Relaxed surfaces of AsTe3La3 (P213)

Miller indices refer to the conventional cell with roughly a = 9.4 Å. A slab's termination, or an adsorbate's site, needn't be the most stable one. Unless it was free, the lattice is the bulk crystal's, which may come from another functional.

A (211) slab (12 As, 36 La and 36 Te atoms), relaxed in PBEsol with the first 28 atoms held:
84
Lattice="13.2825 0 0 0 16.2677 0 0 0 28.3749" pbc="T T F"
Te 6.641 6.395 12.712
Te 0 10.42 12.83
Te 0 2.266 12.886
As 8.896 3.632 12.93
Te 11.052 7.689 12.916
As 6.641 14.477 12.859
Te 11.003 15.843 12.944
Te 9.023 11.818 13.003
Te 3.321 1.275 13.545
As 3.321 5.373 13.545
Te 3.321 9.469 13.545
Te 3.321 13.35 13.545
La 5.795 3.506 13.944
La 5.953 11.509 14.032
La 0.894 15.475 13.969
La 0.892 7.468 14.152
As 7.707 9.054 14.847
Te 12.193 13.112 14.833
Te 7.58 0.973 14.92
Te 12.241 4.997 14.861
La 9.067 6.086 14.857
La 10.65 2.045 14.972
La 9.07 14.351 15.037
La 10.808 10.053 15.066
La 5.061 7.468 15.345
La 4.901 15.475 15.434
La 1.738 3.506 15.489
La 1.583 11.509 15.581
La 1.669 14.317 8.366
Te 0.031 11.788 8.771
Te 4.529 13.408 8.962
Te 2.047 1.11 9.076
Te 4.667 5.181 9.165
Te 10.091 2.606 9.632
Te 9.79 6.758 9.611
As 1.956 9.028 9.571
Te 9.856 14.949 9.585
As 9.913 10.858 9.99
La 12.346 8.972 10.082
La 12.412 0.597 10.319
La 7.594 4.618 10.261
La 7.656 12.788 10.327
Te 5.668 2.086 10.919
Te 5.686 10.312 10.919
La 2.526 11.458 10.924
Te 0.837 6.209 11.042
La 2.712 3.544 11.138
La 3.86 7.467 11.072
As 1.044 14.491 11.153
La 4.104 15.507 11.26
La 11.675 12.895 11.364
La 11.411 4.752 11.625
La 8.419 8.938 11.649
La 8.339 0.725 11.717
Te 0.025 0.938 16.431
Te 6.62 5.011 16.6
As 0.051 9.005 16.624
Te 4.429 2.282 16.732
As 2.209 14.505 16.681
Te 2.424 6.388 16.796
Te 4.343 10.454 16.826
Te 6.659 13.109 16.775
As 10.087 0.01 17.415
La 7.456 10.037 17.524
Te 10.023 3.977 17.719
Te 9.88 7.85 17.669
Te 10.025 12.008 17.678
La 12.469 14.323 17.763
La 12.722 5.978 17.897
La 7.433 1.826 18.006
La 3.938 13.149 18.501
La 2.371 0.706 18.586
As 1.129 3.505 18.647
La 2.39 8.84 18.714
La 4.091 4.613 18.838
La 11.872 1.776 19.012
La 11.939 9.878 18.977
Te 5.347 15.799 19.012
Te 5.475 7.738 19.094
Te 1.123 11.796 19.079
La 7.924 5.742 19.302
As 6.424 3.563 20.134
Te 0.152 15.759 20.429
Te 0.164 7.605 20.529

A (110) slab (8 As, 24 La and 24 Te atoms), relaxed in PBEsol:
56
Lattice="9.3922 0 0 0 13.2825 0 0 0 28.7624" pbc="T T F"
Te 5.145 3.32 8.235
Te 0.69 10.262 8.156
La 3.483 11.712 8.249
La 2.206 2.799 8.931
La 7.221 9.291 9.052
Te 6.37 12.312 9.143
Te 4.117 8.834 9.2
Te 8.617 2.124 9.284
As 1.761 5.523 9.696
Te 7.826 6.531 10.196
La 4.694 5.626 10.356
La 9.384 12.444 10.413
As 2.943 0.018 10.493
La 1.242 8.148 10.793
La 5.772 1.699 10.92
La 9.268 4.143 11.805
As 7.801 10.004 11.768
Te 3.053 3.239 11.896
La 4.789 10.805 11.882
As 6.292 4.356 12.692
Te 3.974 7.754 12.695
Te 8.611 1.049 12.78
Te 1.671 10.852 12.751
La 7.11 7.463 13.348
La 2.307 0.671 13.637
Te 5.44 0.005 13.707
Te 0.782 6.646 13.684
La 3.621 5.062 14.405
La 8.317 11.541 14.357
La 7.003 2.65 15.125
Te 0.743 3.316 15.055
Te 5.479 9.958 15.078
La 2.414 9.14 15.415
Te 3.915 2.272 15.982
Te 6.367 5.751 16.012
Te 8.67 8.849 16.068
As 1.595 12.248 16.07
Te 7.749 0.081 16.866
La 0.093 5.798 16.88
As 3.105 6.599 16.995
La 4.572 12.461 16.958
La 1.075 1.622 17.843
La 5.939 8.455 17.969
As 7.64 3.302 18.269
La 4.687 4.159 18.349
La 9.39 10.977 18.406
Te 3.13 10.072 18.567
As 6.457 11.081 19.066
Te 3.921 1.196 19.478
Te 1.674 4.291 19.619
Te 8.813 7.769 19.563
La 2.525 7.312 19.71
La 6.902 0.521 19.831
Te 0.449 0.001 20.527
La 8.179 4.891 20.514
Te 5.386 6.341 20.607

A (100) slab (8 As, 24 La and 24 Te atoms), relaxed in PBEsol:
56
Lattice="9.3922 0 0 0 9.3922 0 0 0 34.4204" pbc="T T F"
La 3.397 0.635 8.02
Te 6.381 1.288 8.279
As 2.765 3.138 8.832
Te 0.742 8.678 9.144
La 9.246 2.354 9.375
Te 8.664 5.397 9.386
La 7.086 8.189 10.17
La 2.286 5.788 10.314
Te 3.953 8.665 10.799
Te 5.447 5.461 10.866
La 4.821 2.378 11.22
As 7.746 1.546 11.836
Te 1.653 3.016 11.954
La 8.269 4.609 12.51
La 1.091 9.274 12.466
Te 7.719 7.715 13.217
As 1.581 6.294 13.257
La 4.575 7.017 13.726
Te 3.927 0.75 14.047
Te 5.427 3.957 14.13
La 7.025 1.078 14.793
La 2.353 3.605 15.002
Te 0.739 0.718 15.57
Te 8.616 3.924 15.633
La 9.291 7.039 15.968
As 6.288 7.784 16.446
Te 3.026 6.389 16.523
La 3.605 0.112 17.203
La 5.787 4.808 17.217
Te 6.366 1.693 17.898
As 3.104 3.088 17.974
La 0.101 2.343 18.453
Te 0.776 8.62 18.787
Te 8.654 5.414 18.85
La 7.039 8.301 19.419
La 2.367 5.774 19.628
Te 3.965 8.653 20.29
Te 5.465 5.446 20.374
La 4.817 2.321 20.694
As 7.811 1.598 21.164
Te 1.673 3.019 21.203
La 1.123 9.305 21.911
La 8.301 4.578 21.954
Te 7.74 7.712 22.467
As 1.646 6.242 22.584
La 4.571 7.074 23.201
Te 3.946 0.765 23.555
Te 5.439 3.969 23.622
La 7.106 1.092 24.107
La 2.306 3.493 24.25
Te 0.728 0.701 25.035
La 0.147 7.05 25.045
Te 8.651 3.982 25.277
As 6.627 7.834 25.589
Te 3.011 5.984 26.142
La 5.995 5.331 26.401

A (211) slab (12 As, 36 La and 36 Te atoms), relaxed in PBEsol with the first 36 atoms held:
84
Lattice="13.2825 0 0 0 16.2677 0 0 0 27.1133" pbc="T T F"
Te 0 11.818 11.45
As 0 3.632 11.597
Te 6.641 7.689 11.625
Te 6.641 15.843 11.569
Te 2.382 0.973 11.742
Te 4.362 4.997 11.682
As 2.255 9.054 11.668
Te 4.41 13.112 11.654
Te 9.962 2.505 12.283
Te 9.962 6.698 12.283
As 9.962 10.795 12.283
Te 9.962 14.891 12.283
La 7.536 4.63 12.707
La 12.437 8.928 12.683
La 12.594 0.664 12.77
La 7.533 12.89 12.891
Te 5.552 2.266 13.572
Te 5.6 10.42 13.599
La 2.426 11.509 13.595
As 1.066 14.477 13.585
Te 0.938 6.395 13.659
La 4.009 7.468 13.711
La 2.429 3.506 13.775
La 4.167 15.475 13.805
La 11.702 12.89 14.083
La 11.542 4.63 14.173
La 8.379 8.928 14.227
La 8.224 0.664 14.32
Te 6.641 6.395 15.284
Te 0 10.42 15.403
As 6.641 14.477 15.432
Te 0 2.266 15.459
As 8.896 3.632 15.502
Te 11.052 7.689 15.489
Te 11.003 15.843 15.517
Te 9.023 11.818 15.576
Te 11.384 2.6 7.788
Te 8.696 6.715 7.913
Te 11.325 10.711 7.916
As 8.481 14.798 8.261
Te 3.229 4.044 8.36
Te 3.468 7.959 8.401
Te 3.151 12.152 8.358
As 3.447 16.247 8.78
La 5.712 14.283 8.887
La 5.913 5.886 8.97
La 0.939 10.023 8.988
La 0.931 2.024 9.085
La 9.293 0.854 9.596
La 10.457 4.734 9.734
Te 12.316 7.532 9.702
La 10.353 13.058 9.658
Te 12.336 15.743 9.712
Te 7.455 11.632 9.808
As 7.567 3.537 9.886
La 9.381 9.018 9.854
La 4.98 2.071 10.252
La 4.754 10.123 10.345
La 1.696 6.118 10.432
La 1.795 14.374 10.368
Te 3.427 1.179 16.505
La 5.95 3.457 16.525
As 3.271 5.28 16.502
Te 3.407 9.366 16.523
Te 3.228 13.279 16.455
La 0.751 15.455 16.47
La 0.761 7.391 16.716
La 6.066 11.39 16.656
La 10.722 2.138 17.438
La 9.055 6.087 17.353
As 7.761 8.894 17.46
La 9.056 14.275 17.47
La 10.717 10.031 17.605
Te 7.769 0.948 17.838
La 5.314 15.253 17.819
La 1.523 3.288 17.935
Te 12.128 4.972 17.873
La 5.264 7.209 17.89
Te 12.068 13.088 17.864
La 1.273 11.183 18.102
As 13.053 8.997 18.931
Te 13.15 0.889 19.09
Te 6.829 4.897 19.228
Te 6.848 12.992 19.298

A (221) slab (16 As, 48 La and 48 Te atoms), relaxed in PBEsol with the first 56 atoms held:
112
Lattice="13.2825 0 0 6.6413 19.9238 0 0 0 30.394" pbc="T T F"
Te 9.962 9.793 12.074
La 10.808 19.048 12.089
Te 6.641 14.702 12.278
La 11.542 12.619 12.389
Te 15.665 8.229 12.516
As 7.707 18.106 12.486
La 15.712 11.472 12.714
Te 3.321 2.148 12.784
La 14.174 16.41 12.835
La 1.738 5.092 13.083
Te 6.641 6.988 13.182
Te 11.003 0.413 13.275
Te 5.552 10.342 13.263
La 10.65 3.601 13.504
La 12.594 8.571 13.534
As 16.603 14.349 13.549
La 18.344 17.099 13.809
As 13.283 19.172 13.994
Te 7.58 2.695 14.081
As 8.896 12.572 14.051
La 9.067 15.689 14.208
La 0.894 0.705 14.324
Te 9.962 6.624 14.315
Te 4.41 4.808 14.828
La 8.224 9.466 14.799
Te 13.283 11.432 14.804
Te 12.241 14.802 14.84
La 5.795 13.055 14.952
La 4.167 7.98 15.219
Te 9.962 18.649 15.204
Te 13.283 3.633 15.409
La 4.901 1.551 15.52
As 14.349 7.037 15.617
Te 15.665 17.084 15.647
La 9.07 0.403 15.845
Te 16.603 11.003 15.914
La 7.533 5.341 15.966
La 15.02 13.947 16.213
Te 6.641 15.843 16.313
Te 11.003 9.268 16.405
Te 18.834 19.197 16.394
La 10.65 12.456 16.635
As 9.962 3.28 16.68
La 12.594 17.426 16.665
La 11.702 6.03 16.939
As 6.641 8.103 17.124
As 2.255 1.503 17.182
Te 7.58 11.55 17.212
La 2.426 4.62 17.338
Te 9.962 15.479 17.446
La 14.177 9.56 17.454
Te 6.641 0.363 17.935
La 8.224 18.321 17.93
Te 5.6 3.733 17.971
Te 17.693 13.663 17.959
La 12.437 1.986 18.083
Te 14.118 4.611 7.982
Te 11.098 7.068 8.465
Te 5.736 16.511 8.667
Te 10.29 1.019 8.821
La 10.64 10.068 9.122
La 11.377 3.882 9.324
Te 8.96 19.362 9.337
Te 9.78 13.129 9.539
La 2.619 2.694 9.657
As 7.727 9.086 9.651
La 14.134 7.315 9.756
Te 4.399 11.507 10.03
Te 5.636 1.413 10.06
La 8.413 16.239 10.066
La 19.144 19.345 10.325
La 17.246 14.617 10.539
As 3.502 5.55 10.569
La 5.136 8.386 10.712
As 13.123 10.116 10.896
Te 14.207 13.76 10.962
As 8.867 3.926 11.066
La 9.164 6.877 11.1
La 7.522 11.694 11.183
Te 16.425 17.694 11.165
La 8.394 0.866 11.361
Te 13.303 2.488 11.528
Te 11.158 15.983 11.661
La 5.8 4.124 11.832
Te 12.258 5.921 11.787
Te 3.326 7.58 18.233
La 17.544 16.95 18.323
Te 13.26 12.561 18.411
La 4.874 10.333 18.638
Te 8.993 5.955 19.01
La 8.971 9.293 18.978
La 7.521 14.235 19.001
As 14.459 16.014 19.039
La 8.416 2.811 19.21
Te 10.116 0.084 19.441
Te 13.233 4.664 19.455
La 5.955 6.507 19.631
La 4.177 1.604 19.711
Te 12.038 8.207 19.769
As 10.02 12.35 19.801
As 6.674 16.825 19.883
Te 10.936 18.213 19.929
La 11.743 14.936 20.014
As 15.377 10.346 20.303
La 15.525 13.382 20.325
La 14.023 18.691 20.451
La 14.866 7.255 20.693
Te 3.462 4.701 20.794
La 12.402 11.084 20.989
Te 6.567 9.228 21.051
Te 6.696 1.596 21.631
Te 13.298 13.694 22.476

A (311) slab (16 As, 48 La and 48 Te atoms), relaxed in PBEsol with the first 49 atoms held:
112
Lattice="13.2825 0 0 6.6413 22.0266 0 0 0 28.826" pbc="T T F"
Te 4.362 2.69 12.099
Te 12.241 13.703 12.099
Te 9.962 0.131 12.257
La 9.067 14.776 12.284
La 19.235 20.259 12.416
Te 6.641 5.35 12.51
La 15.02 12.125 12.457
As 2.255 6.687 12.791
As 7.707 17.7 12.791
La 7.536 2.15 13.044
Te 9.962 4.26 12.987
La 5.061 16.051 13.005
Te 13.283 9.446 13.057
La 10.808 18.645 13.181
Te 4.41 10.685 13.484
Te 12.193 21.698 13.484
As 9.962 8.294 13.7
La 12.437 6.386 13.768
La 2.429 0.857 13.9
Te 6.641 13.389 13.875
La 14.866 19.99 13.941
Te 14.221 3.722 14.288
Te 15.665 14.735 14.288
Te 9.962 12.328 14.413
La 11.542 1.895 14.487
La 4.009 4.769 14.526
As 13.283 17.379 14.609
La 7.533 10.252 14.663
Te 5.6 7.696 14.931
Te 17.645 18.709 14.931
La 15.709 8.769 15.116
Te 9.962 16.15 15.089
La 12.594 14.252 15.248
La 8.379 6.118 15.289
Te 6.641 21.369 15.342
As 8.896 0.68 15.623
As 14.349 11.693 15.623
La 11.702 10.044 15.837
Te 9.962 20.279 15.819
Te 6.641 3.439 15.889
La 7.536 18.169 15.876
La 4.167 12.638 16.013
Te 11.052 4.677 16.316
Te 5.552 15.691 16.316
As 3.321 2.287 16.532
La 5.795 0.379 16.6
Te 13.283 7.382 16.707
La 15.712 16.876 16.732
La 8.224 13.982 16.773
Te 11.106 0.91 7.874
Te 3.233 2.134 8.647
Te 8.66 5.06 8.672
La 0.621 0.437 9.218
Te 19.064 19.671 9.202
Te 3.501 6.153 9.379
Te 11.346 8.981 9.378
La 5.906 4.017 9.584
La 15.981 20.86 9.588
Te 6.975 14.994 9.898
As 7.6 1.529 10.045
La 8.235 17.894 9.989
Te 3.109 10.299 10.059
La 10.402 2.811 10.159
La 14.233 8.068 10.332
As 8.264 12.606 10.259
La 5.109 0.126 10.364
Te 12.309 5.52 10.554
Te 11.023 16.757 10.591
La 5.454 12.405 10.95
Te 13.345 19.456 10.885
La 9.371 6.966 11.007
La 1.708 4.045 11.095
As 16.519 14.395 11.206
Te 7.523 9.704 11.341
Te 9.052 20.731 11.322
Te 16.673 18.363 11.522
La 4.792 7.983 11.7
La 10.566 10.83 11.663
As 13.205 1.442 11.815
La 14.193 16.319 11.816
Te 9.066 8.742 17.088
La 11.681 17.888 17.064
Te 14.196 19.774 17.232
As 6.699 11.36 17.364
La 14.019 4.208 17.472
La 17.38 20.59 17.481
Te 3.388 6.205 17.571
La 1.6 0.081 17.837
La 9.057 2.699 17.835
Te 10.998 12.76 17.793
Te 12.14 1.587 18.115
La 6.091 8.164 18.109
Te 3.252 10.03 18.156
As 8.965 16.743 18.246
As 7.781 5.556 18.43
La 14.112 12.244 18.437
Te 13.252 15.493 18.407
La 5.284 3.886 18.553
La 10.729 6.646 18.803
Te 6.94 19.544 18.835
Te 16.669 14.123 18.893
As 16.924 18.167 18.995
La 5.929 16.559 19.267
La 9.014 10.881 19.385
Te 6.713 1.341 19.498
La 14.579 7.74 19.479
Te 12.107 9.687 19.573
La 5.29 11.831 19.832
La 10.477 15.086 19.821
As 13.082 5.434 19.929
Te 7.702 13.766 20.305
Te 6.797 9.314 20.966

A (221) slab (16 As, 48 La and 48 Te atoms), relaxed in PBEsol with the first 61 atoms held:
112
Lattice="13.2825 0 0 6.6413 19.9238 0 0 0 31.2009" pbc="T T F"
Te 6.641 0.363 12.48
Te 5.6 3.733 12.516
Te 17.693 13.663 12.505
La 8.224 18.321 12.475
La 12.437 1.986 12.629
Te 3.321 7.58 12.881
La 17.449 16.835 12.896
Te 13.283 12.488 13.085
La 4.901 10.406 13.196
Te 9.023 6.016 13.323
As 14.349 15.892 13.293
La 9.07 9.258 13.521
La 7.533 14.196 13.642
Te 16.603 19.858 13.591
La 8.379 2.878 13.89
Te 13.283 4.775 13.989
Te 12.193 8.129 14.07
Te 11.003 18.123 14.081
La 4.009 1.387 14.311
La 5.953 6.357 14.341
As 9.962 12.135 14.356
La 11.702 14.885 14.616
As 6.641 16.959 14.801
Te 0.938 0.481 14.888
As 15.537 10.358 14.858
La 15.709 13.475 15.014
Te 3.321 4.41 15.122
La 14.177 18.415 15.13
Te 11.052 2.594 15.635
La 14.866 7.252 15.606
Te 6.641 9.218 15.611
Te 5.6 12.588 15.647
La 12.437 10.841 15.759
La 10.808 5.766 16.026
Te 16.603 16.435 16.011
Te 6.641 1.42 16.216
La 18.183 19.261 16.327
As 7.707 4.824 16.424
Te 9.023 14.871 16.454
Te 9.962 8.789 16.721
La 9.07 18.113 16.651
La 14.174 3.127 16.773
La 8.379 11.733 17.02
Te 13.283 13.63 17.119
Te 4.362 7.054 17.212
Te 12.193 16.984 17.201
La 4.009 10.242 17.442
As 3.321 1.066 17.487
La 5.953 15.212 17.472
La 5.061 3.816 17.746
As 13.283 5.89 17.931
Te 14.221 9.336 18.019
As 15.537 19.213 17.989
La 9.067 2.406 18.145
La 7.536 7.346 18.261
Te 16.603 13.265 18.252
La 14.866 16.107 18.737
Te 6.641 18.073 18.742
Te 12.241 1.52 18.778
Te 11.052 11.449 18.766
La 12.437 19.696 18.89
Te 11.35 0.656 7.735
La 10.502 3.474 8.454
Te 7.532 2.359 8.618
Te 9.621 6.561 8.641
La 0.868 0.781 9.189
Te 4.398 4.797 9.197
Te 12.335 14.414 9.463
Te 10.081 18.812 9.561
La 8.192 9.199 9.682
Te 13.3 3.724 9.869
La 3.75 7.814 9.85
Te 15.552 17.1 10.113
La 4.866 1.695 10.194
Te 16.418 10.91 10.287
La 9.306 0.3 10.388
As 14.342 7.078 10.416
La 7.488 5.122 10.5
Te 11.045 9.443 10.809
La 15.006 14.025 10.881
Te 18.928 18.975 10.938
La 12.47 17.196 11.216
As 9.962 3.254 11.323
La 11.713 6.151 11.372
La 10.654 12.549 11.399
Te 7.567 11.631 11.53
As 6.544 7.942 11.583
As 2.215 1.555 11.792
La 2.419 4.631 11.84
Te 9.729 15.522 11.915
La 14.214 9.551 12.106
Te 9.868 5.34 19.241
Te 6.652 10.276 19.169
La 10.835 14.802 19.172
La 11.448 8.124 19.517
As 7.662 13.613 19.511
La 1.798 0.553 19.845
Te 2.376 3.719 19.791
La 2.433 7.103 19.829
La 14.156 11.984 19.821
Te 10.12 17.877 20.126
Te 6.671 2.396 20.17
La 12.645 4.393 20.279
Te 5.463 5.983 20.426
As 3.433 10.025 20.55
As 13.348 14.607 20.658
La 5.145 12.443 20.779
As 8.831 8.474 20.887
La 8.886 11.375 21.093
Te 13.27 7.02 21.839
La 6.003 8.689 21.779
Te 6.654 11.402 23.273

A (310) slab (16 As, 48 La and 48 Te atoms), relaxed in PBEsol:
112
Lattice="9.3922 0 0 0 29.7007 0 0 0 27.3103" pbc="T T F"
Te 6.368 18.412 7.945
La 5.955 28.955 8.282
As 1.834 3.241 8.426
Te 8.822 27.65 8.565
Te 3.102 0.185 8.754
Te 4.144 12.815 8.754
Te 0.686 7.914 8.861
La 9.312 17.944 8.931
Te 5.288 22.746 8.863
La 4.603 3.166 9.002
Te 7.8 3.918 9.134
La 2.374 21.644 9.135
Te 4.105 6.554 9.244
Te 8.676 21.359 9.195
As 7.657 15.419 9.322
La 7.218 6.929 9.357
La 3.337 9.833 9.444
Te 0.704 11.485 9.373
La 8.117 24.471 9.362
Te 5.382 26.225 9.399
La 4.727 16.138 9.456
As 2.946 18.842 9.48
La 0.107 1.188 9.554
La 7.158 12.666 9.686
La 2.303 26.985 9.835
Te 1.627 15.683 10.327
As 6.428 0.964 10.481
La 1.242 5.186 10.45
La 5.75 20.027 10.554
Te 6.328 9.634 10.821
As 1.506 24.333 10.772
La 0.075 9.29 11.719
La 2.333 13.017 11.771
Te 8.591 18.793 11.837
La 4.569 23.954 11.755
Te 4.013 3.946 11.924
La 7.056 27.927 11.929
Te 0.748 28.695 12.003
As 7.804 6.398 12.128
Te 5.371 13.877 12.086
La 8.306 15.614 12.146
Te 2.985 21.185 12.096
La 3.628 0.752 12.201
Te 0.795 2.485 12.336
La 7.14 3.439 12.406
La 4.751 7.15 12.44
As 3.064 9.902 12.395
Te 5.375 17.345 12.37
Te 7.637 24.81 12.377
Te 8.642 12.42 12.52
La 2.281 18.045 12.499
La 9.19 21.896 12.454
Te 3.971 27.287 12.526
Te 1.676 6.77 13.332
As 6.263 21.732 13.313
La 1.079 25.908 13.635
La 5.775 11.218 13.675
Te 6.372 0.656 13.978
As 1.567 15.393 13.998
Te 8.667 9.839 14.784
La 6.977 19.081 14.812
Te 3.946 24.705 14.791
La 0.055 0.275 14.871
La 2.444 3.986 14.904
Te 2.941 12.316 14.933
La 4.494 15.23 14.856
Te 0.679 19.781 14.941
As 7.76 27.223 14.915
Te 5.491 4.94 14.975
La 8.325 6.673 15.109
As 3.108 1.027 15.182
Te 7.681 15.941 15.215
La 3.61 21.512 15.164
Te 0.675 23.249 15.225
Te 5.444 8.43 15.307
Te 8.709 3.479 15.386
La 2.36 9.199 15.381
Te 3.895 18.333 15.473
La 7.029 24.108 15.539
La 9.265 13.171 15.555
La 4.771 27.836 15.592
As 6.203 12.793 16.538
Te 1.632 27.491 16.489
As 1.732 6.461 16.83
La 1.054 17.098 16.756
La 5.938 2.24 16.86
Te 6.323 21.442 16.983
La 6.999 10.141 17.475
La 2.462 24.46 17.625
La 4.804 6.237 17.756
As 7.642 18.284 17.831
Te 0.686 10.901 17.911
La 3.421 12.655 17.948
La 0.031 20.988 17.854
Te 5.401 25.641 17.937
La 8.033 27.293 17.866
La 2.522 0.496 17.953
As 2.961 21.706 17.988
Te 8.801 0.871 18.066
Te 3.98 15.766 18.116
Te 3.104 3.507 18.176
La 7.07 15.482 18.175
La 9.299 4.259 18.308
Te 0.592 14.379 18.448
La 4.616 19.182 18.379
Te 5.382 29.212 18.45
Te 7.798 7.24 18.557
Te 8.841 24.311 18.557
Te 4.126 9.476 18.745
As 6.53 4.184 18.885
La 1.259 8.171 19.028
Te 1.672 18.714 19.366

A (311) slab (16 As, 48 La and 48 Te atoms), relaxed in PBEsol with the first 49 atoms held:
112
Lattice="13.2825 0 0 6.6413 22.0266 0 0 0 28.826" pbc="T T F"
Te 4.362 2.69 12.099
Te 12.241 13.703 12.099
Te 9.962 0.131 12.257
La 9.067 14.776 12.284
La 19.235 20.259 12.416
Te 6.641 5.35 12.51
La 15.02 12.125 12.457
As 2.255 6.687 12.791
As 7.707 17.7 12.791
La 7.536 2.15 13.044
Te 9.962 4.26 12.987
La 5.061 16.051 13.005
Te 13.283 9.446 13.057
La 10.808 18.645 13.181
Te 4.41 10.685 13.484
Te 12.193 21.698 13.484
As 9.962 8.294 13.7
La 12.437 6.386 13.768
La 2.429 0.857 13.9
Te 6.641 13.389 13.875
La 14.866 19.99 13.941
Te 14.221 3.722 14.288
Te 15.665 14.735 14.288
Te 9.962 12.328 14.413
La 11.542 1.895 14.487
La 4.009 4.769 14.526
As 13.283 17.379 14.609
La 7.533 10.252 14.663
Te 5.6 7.696 14.931
Te 17.645 18.709 14.931
La 15.709 8.769 15.116
Te 9.962 16.15 15.089
La 12.594 14.252 15.248
La 8.379 6.118 15.289
Te 6.641 21.369 15.342
As 8.896 0.68 15.623
As 14.349 11.693 15.623
La 11.702 10.044 15.837
Te 9.962 20.279 15.819
Te 6.641 3.439 15.889
La 7.536 18.169 15.876
La 4.167 12.638 16.013
Te 11.052 4.677 16.316
Te 5.552 15.691 16.316
As 3.321 2.287 16.532
La 5.795 0.379 16.6
Te 13.283 7.382 16.707
La 15.712 16.876 16.732
La 8.224 13.982 16.773
Te 11.152 0.965 7.875
Te 3.292 2.141 8.614
La 0.69 0.409 9.173
Te 19.091 19.68 9.166
Te 3.5 6.182 9.356
Te 11.27 8.909 9.414
La 16.037 20.865 9.56
La 5.709 3.96 9.657
Te 6.973 14.986 9.893
As 7.662 1.723 9.952
La 8.238 17.878 9.993
Te 16.375 10.288 10.057
As 8.281 12.601 10.253
La 5.199 0.131 10.366
La 10.727 2.635 10.395
La 14.214 8.065 10.359
Te 12.246 5.487 10.456
Te 11.036 16.764 10.59
Te 13.384 19.47 10.829
La 5.459 12.398 10.951
La 1.687 4.083 11.116
La 9.398 7.017 11.221
As 16.525 14.388 11.195
Te 7.508 9.672 11.309
Te 9.098 20.737 11.278
Te 16.692 18.368 11.495
La 10.546 10.875 11.648
La 4.785 7.992 11.721
As 13.225 1.462 11.758
La 14.207 16.318 11.821
Te 9.053 8.762 17.063
La 11.677 17.902 17.058
Te 14.199 19.765 17.206
As 6.703 11.366 17.348
Te 3.393 6.222 17.524
La 17.368 20.603 17.472
La 14.055 4.131 17.658
Te 10.993 12.782 17.79
La 9.001 2.743 17.87
Te 12.03 1.571 17.987
La 1.627 0.256 18.055
La 6.103 8.073 18.134
Te 3.251 10.038 18.152
As 8.971 16.748 18.243
As 7.757 5.569 18.393
La 14.113 12.249 18.44
Te 13.251 15.497 18.401
La 4.961 3.663 18.646
La 10.675 6.663 18.783
Te 6.916 19.572 18.786
Te 16.676 14.121 18.892
As 16.894 18.157 18.993
La 5.921 16.605 19.271
La 9.025 10.88 19.376
Te 6.77 1.267 19.466
La 14.57 7.729 19.488
Te 12.111 9.72 19.52
La 5.293 11.814 19.813
La 10.479 15.112 19.827
Te 2.339 2.591 20.013
As 12.981 5.543 19.995
Te 7.709 13.766 20.281
Te 6.829 9.319 20.958

A (201) slab (12 As, 36 La and 36 Te atoms), relaxed in PBEsol:
84
Lattice="9.3922 0 0 0 21.0015 0 0 0 28.1166" pbc="T T F"
Te 5.058 20.435 7.706
As 1.736 2.337 8.377
Te 8.818 11.529 8.476
La 2.097 20.496 8.475
Te 7.671 3.412 8.583
La 0.868 5.147 8.809
La 4.745 2.347 9.038
La 5.063 7.838 9.029
As 7.737 6.951 9.105
Te 8.56 19.794 9.081
La 3.515 16.269 9.18
Te 1.867 8.283 9.298
Te 5.466 10.861 9.694
La 2.277 11.493 9.674
Te 0.852 14.614 9.699
Te 6.417 16.714 9.959
Te 3.924 5.164 10.312
La 7.219 13.601 10.39
La 8.377 9.372 10.714
La 9.182 1.563 10.759
La 5.725 19.876 10.789
As 2.905 18.309 10.91
Te 4.042 13.807 11.129
La 9.367 17.348 11.095
Te 2.996 0.754 11.194
La 7.021 5.102 11.286
As 6.229 1.949 11.651
Te 0.753 4.509 11.873
Te 5.482 8.056 12.111
As 1.646 10.592 12.347
La 2.368 7.42 12.477
Te 8.597 19.895 12.726
Te 7.798 11.819 12.891
La 1.134 13.649 12.942
La 3.617 3.262 13.029
La 4.68 11 13.031
La 4.911 16.243 12.998
As 7.826 15.344 13.11
Te 8.687 7.414 13.371
La 2.292 19.871 13.658
Te 1.723 16.675 13.764
Te 5.41 19.212 13.965
Te 0.714 1.79 14.151
Te 6.419 4.327 14.353
La 6.988 1.13 14.458
Te 3.991 13.587 14.745
As 3.129 5.658 15.006
La 0.215 4.759 15.118
La 9.376 10.001 15.086
La 8.313 17.74 15.087
La 5.83 7.353 15.174
Te 3.102 9.182 15.225
Te 3.901 1.107 15.39
La 7.064 13.581 15.639
As 6.342 10.41 15.77
Te 0.786 12.946 16.005
Te 5.449 16.492 16.243
As 1.533 19.053 16.465
La 2.325 15.899 16.831
Te 7.692 20.247 16.923
La 4.671 3.653 17.022
Te 8.738 7.194 16.988
As 7.601 2.692 17.207
La 1.029 1.125 17.327
La 3.681 11.63 17.402
La 4.486 19.438 17.358
La 2.523 7.401 17.726
Te 8.62 15.838 17.804
Te 1.721 4.287 18.158
Te 5.548 6.387 18.417
La 6.973 9.508 18.442
Te 0.77 10.14 18.423
Te 6.563 12.718 18.819
La 8.211 4.733 18.936
Te 3.864 1.208 19.035
As 3.041 14.051 19.012
La 0.367 13.164 19.088
La 0.048 18.654 19.079
La 5.564 15.854 19.308
Te 2.974 17.589 19.534
La 6.793 0.506 19.642
Te 4.121 9.472 19.64
As 6.432 18.665 19.74
Te 0.362 0.566 20.411
